Relaxed structures: P42/mnm FeF2(101) on P42/mnm CoF2(101)

1 cell of FeF2(101) on 1 of CoF2(101), with [010] along [010]; the film is strained by +0.3% and −1.3% in the plane and +0.5% along its normal. The learned potential PET-MAD placed the film on the substrate, for up to three pairs of terminations. DFT then relaxed up to 6 Å on each side of the interface, with the rest of the substrate held and the rest of the film rigid, and the same atoms of each slab alone.

The interface (14 Co, 64 F and 18 Fe atoms), relaxed in r2SCAN+rVV10:
96
Lattice="4.6316 0 0 0 5.6176 0 0 0 56" pbc="T T F"
F 0.913 1.052 7.398
F 1.4 3.862 7.394
Co 2.172 2.292 8.193
Co 0.141 5.099 8.194
F 3.226 0.613 8.877
F 3.722 3.42 8.877
F 1.414 2.135 10.046
F 0.901 4.946 10.045
Co 2.35 0.492 10.754
Co 4.598 3.301 10.754
F 3.731 1.67 11.554
F 3.221 4.478 11.555
F 1.405 0.419 12.589
F 0.91 3.228 12.589
Co 0 1.578 13.384
Co 2.316 4.387 13.384
F 3.226 2.737 14.18
F 3.721 5.546 14.18
F 0.91 1.429 15.21
F 1.405 4.238 15.21
Co 2.316 2.588 16.005
Co 0 5.397 16.005
F 3.226 0.938 16.801
F 3.721 3.747 16.801
F 1.405 2.439 17.831
F 0.91 5.248 17.831
Co 2.316 0.789 18.626
Co 0 3.598 18.626
F 3.721 1.948 19.422
F 3.226 4.757 19.422
F 1.396 0.685 20.44
F 0.92 3.493 20.44
Co 0.002 1.87 21.237
Co 2.314 4.678 21.237
F 3.704 0.251 22.036
F 3.242 3.059 22.035
F 0.934 1.783 23.049
F 1.382 4.591 23.048
Co 4.63 0.172 23.848
Co 2.319 2.981 23.848
F 3.267 1.388 24.65
F 3.684 4.195 24.65
F 0.942 0.084 25.676
F 1.376 2.891 25.675
Fe 2.327 1.226 26.51
Fe 4.625 4.035 26.511
F 3.681 2.384 27.359
F 3.272 5.193 27.359
F 1.364 1.085 28.378
F 0.958 3.894 28.378
Fe 0.009 2.232 29.229
Fe 2.313 5.041 29.229
F 3.669 0.58 30.068
F 3.285 3.389 30.068
F 0.98 1.98 31.096
F 1.342 4.791 31.096
Fe 0.002 0.362 31.936
Fe 2.318 3.173 31.935
F 3.301 1.56 32.777
F 3.652 4.364 32.779
F 0.98 0.058 33.812
F 1.342 2.869 33.811
Fe 2.318 1.251 34.65
Fe 0.002 4.058 34.651
F 3.652 2.442 35.494
F 3.301 5.256 35.492
F 1.342 0.947 36.526
F 0.98 3.753 36.527
Fe 0.002 2.136 37.367
Fe 2.318 4.946 37.365
F 3.652 0.52 38.209
F 3.301 3.334 38.207
F 0.98 1.831 39.242
F 1.342 4.643 39.242
Fe 0.002 0.214 40.082
Fe 2.318 3.024 40.081
F 3.301 1.412 40.922
F 3.652 4.216 40.924
F 1.342 2.721 41.957
F 0.98 5.527 41.957
Fe 2.318 1.102 42.796
Fe 0.002 3.91 42.797
F 3.652 2.294 43.64
F 3.301 5.107 43.638
F 1.37 0.972 44.607
F 0.951 3.78 44.608
Fe 0.037 2.189 45.436
Fe 2.285 5 45.434
F 3.698 0.58 46.165
F 3.258 3.391 46.164
F 0.939 2.061 47.301
F 1.387 4.87 47.3
Fe 4.492 0.4 48.002
Fe 2.467 3.209 48
F 3.256 1.656 48.809
F 3.7 4.465 48.81

The strained slab of P42/mnm FeF2(101) alone (36 F and 18 Fe atoms), relaxed in r2SCAN+rVV10:
54
Lattice="4.6316 0 0 0 5.6176 0 0 0 36" pbc="T T F"
F 0.949 0.257 6.381
F 1.375 3.065 6.381
Fe 2.204 1.45 7.186
Fe 0.12 4.259 7.186
F 3.692 2.513 7.938
F 3.264 5.321 7.937
F 1.383 1.188 9.079
F 0.94 3.997 9.08
Fe 4.614 2.336 9.854
Fe 2.343 5.145 9.853
F 3.681 0.689 10.698
F 3.277 3.499 10.698
F 0.982 2.205 11.729
F 1.344 5.016 11.728
Fe 0.004 0.588 12.569
Fe 2.32 3.398 12.568
F 3.303 1.785 13.409
F 3.654 4.589 13.412
F 0.982 0.283 14.444
F 1.344 3.094 14.444
Fe 2.32 1.476 15.283
Fe 0.004 4.283 15.284
F 3.654 2.667 16.127
F 3.303 5.481 16.125
F 1.344 1.172 17.159
F 0.982 3.978 17.16
Fe 0.004 2.361 18
Fe 2.32 5.171 17.998
F 3.654 0.745 18.842
F 3.303 3.559 18.84
F 0.982 2.056 19.875
F 1.344 4.868 19.874
Fe 0.004 0.439 20.715
Fe 2.32 3.249 20.713
F 3.303 1.637 21.555
F 3.654 4.441 21.557
F 0.982 0.134 22.59
F 1.344 2.946 22.59
Fe 2.32 1.327 23.429
Fe 0.004 4.135 23.43
F 3.654 2.519 24.273
F 3.303 5.332 24.271
F 1.372 1.197 25.24
F 0.952 4.006 25.241
Fe 0.039 2.414 26.069
Fe 2.287 5.225 26.067
F 3.7 0.805 26.798
F 3.26 3.616 26.797
F 0.941 2.286 27.934
F 1.389 5.095 27.933
Fe 4.494 0.625 28.635
Fe 2.469 3.434 28.633
F 3.258 1.881 29.442
F 3.702 4.69 29.443
